Relaxed surfaces of MgB2O4 (R-3)

Miller indices refer to the conventional cell with roughly a = 12.4 Å, c = 8.1 Å. A slab's termination, or an adsorbate's site, needn't be the most stable one. Unless it was free, the lattice is the bulk crystal's, which may come from another functional.

A (0001) slab (48 B, 24 Mg and 96 O atoms), relaxed in r2SCAN:
168
Lattice="12.1434 0 0 6.0717 10.5165 0 0 0 24.7491" pbc="T T F"
O 4.122 0.272 7.438
O 12.09 2.951 7.403
O 9.846 3.434 7.438
O 4.246 6.81 7.438
O 15.686 8.994 7.403
O 8.654 9.087 7.403
Mg 11.694 5.005 7.637
Mg 14.105 7.625 7.637
Mg 10.631 8.403 7.637
O 13.491 5.815 7.802
O 10.433 6.442 7.802
O 12.506 8.776 7.802
B 4.615 1.47 7.936
O 8.066 2.01 7.915
O 3.78 2.526 7.915
B 10.885 2.594 7.852
B 8.563 3.262 7.936
B 5.037 5.784 7.936
O 6.37 5.98 7.915
B 16.598 8.13 7.852
B 8.947 10.309 7.852
O 5.783 1.518 8.623
O 7.938 4.25 8.623
O 4.494 4.749 8.623
Mg 13.407 2.248 8.667
Mg 7.387 8.298 8.667
Mg 15.636 10.487 8.667
O 2.091 0.447 8.82
O 10.71 1.587 8.82
O 5.414 8.482 8.82
O 7.656 0.01 8.917
B 7.218 1.36 8.898
B 3.641 3.586 8.898
O 2.252 3.882 8.917
B 7.356 5.571 8.898
O 8.307 6.625 8.917
B 13.694 5.175 9.041
B 9.778 6.586 9.041
B 12.958 9.272 9.041
O 12.259 4.798 9.578
O 10.169 8.018 9.578
O 14.002 8.218 9.578
O 10.03 5.643 10.136
O 14.385 5.865 10.136
O 12.015 9.525 10.136
O 7.386 2.054 10.287
B 11.026 2.111 10.308
O 4.158 3.093 10.287
O 6.671 5.369 10.287
B 16.945 8.493 10.308
B 8.459 10.429 10.308
O 12.454 2.165 10.416
O 10.417 3.423 10.353
O 16.113 7.31 10.353
O 7.792 9.165 10.416
O 16.185 9.703 10.416
O 9.9 10.3 10.353
Mg 5.113 1.314 10.527
Mg 8.449 3.771 10.527
B 11.126 4.717 10.465
Mg 4.654 5.431 10.527
B 14.639 7.277 10.465
B 10.665 9.039 10.465
O 2.008 0.84 11.325
O 10.412 1.319 11.325
O 5.795 8.357 11.325
B 9.76 0.043 11.546
B 1.229 2.043 11.546
B 7.226 8.431 11.546
O 8.303 0.228 11.588
B 7.573 1.465 11.625
O 2.118 3.212 11.588
B 3.554 3.226 11.625
Mg 13.498 5.003 11.642
B 7.088 5.826 11.625
Mg 9.727 6.842 11.642
O 7.794 7.076 11.588
Mg 13.205 9.188 11.642
O 11.58 5.042 11.87
O 14.13 7.507 11.87
O 10.72 8.484 11.87
O 6.198 1.116 12.178
O 3.939 4.591 12.178
O 8.078 4.809 12.178
O 4.065 2.202 12.571
O 8.204 2.42 12.571
O 5.946 5.895 12.571
O 12.707 1.969 12.879
O 7.495 9.044 12.879
O 16.228 10.02 12.879
Mg 2.416 0.169 13.107
B 5.055 1.185 13.124
Mg 10.789 2.008 13.107
B 8.589 3.785 13.124
B 4.57 5.546 13.124
Mg 5.01 8.339 13.107
O 10.025 3.799 13.161
B 10.915 4.968 13.203
O 15.984 6.783 13.161
B 14.527 6.968 13.203
B 10.989 9.096 13.203
O 10.421 10.451 13.161
O 13.875 5.692 13.424
O 10.135 6.171 13.424
O 12.42 9.17 13.424
Mg 7.49 1.58 14.222
Mg 3.695 3.24 14.222
Mg 7.03 5.697 14.222
B 13.16 2.294 14.284
O 11.833 4.846 14.334
O 14.173 7.825 14.334
O 10.423 8.362 14.334
B 7.55 8.489 14.284
B 15.72 10.25 14.284
O 13.87 3.588 14.396
B 13.261 4.9 14.442
B 9.756 7.099 14.442
O 8.316 7.228 14.396
B 13.413 9.034 14.442
O 14.245 10.218 14.396
O 5.472 1.642 14.462
O 7.985 3.918 14.462
O 4.758 4.957 14.462
O 9.902 1.146 14.613
O 2.114 1.368 14.613
O 6.2 8.002 14.613
O 12.028 2.213 15.171
O 16.356 9.31 15.171
O 8.046 9.51 15.171
B 2.365 0.425 15.708
B 10.593 1.836 15.708
B 5.257 8.256 15.708
O 3.836 0.386 15.832
O 9.891 3.129 15.832
O 4.488 7.001 15.832
B 4.787 1.44 15.851
B 8.502 3.425 15.851
O 13.577 5.424 15.929
B 4.926 5.651 15.851
O 10.052 6.564 15.929
O 12.802 9.046 15.929
O 7.649 2.262 16.126
O 4.206 2.761 16.126
Mg 10.879 4.763 16.082
O 6.36 5.493 16.126
Mg 14.722 7.04 16.082
Mg 10.828 9.23 16.082
O 5.774 1.031 16.834
B 7.106 1.227 16.813
B 3.581 3.749 16.813
O 8.364 4.485 16.834
O 4.078 5.001 16.834
B 7.528 5.541 16.813
O 1.71 0.569 16.947
O 10.796 1.196 16.947
B 13.402 4.417 16.898
B 9.268 7.218 16.898
O 5.709 8.751 16.947
B 13.761 9.398 16.898
Mg 12.593 2.006 17.112
Mg 7.584 9.125 17.112
Mg 16.253 9.903 17.112
O 7.897 0.201 17.311
O 2.297 3.577 17.311
O 12.197 4.06 17.346
O 8.021 6.739 17.311
O 9.561 8.44 17.346
O 14.672 8.533 17.346
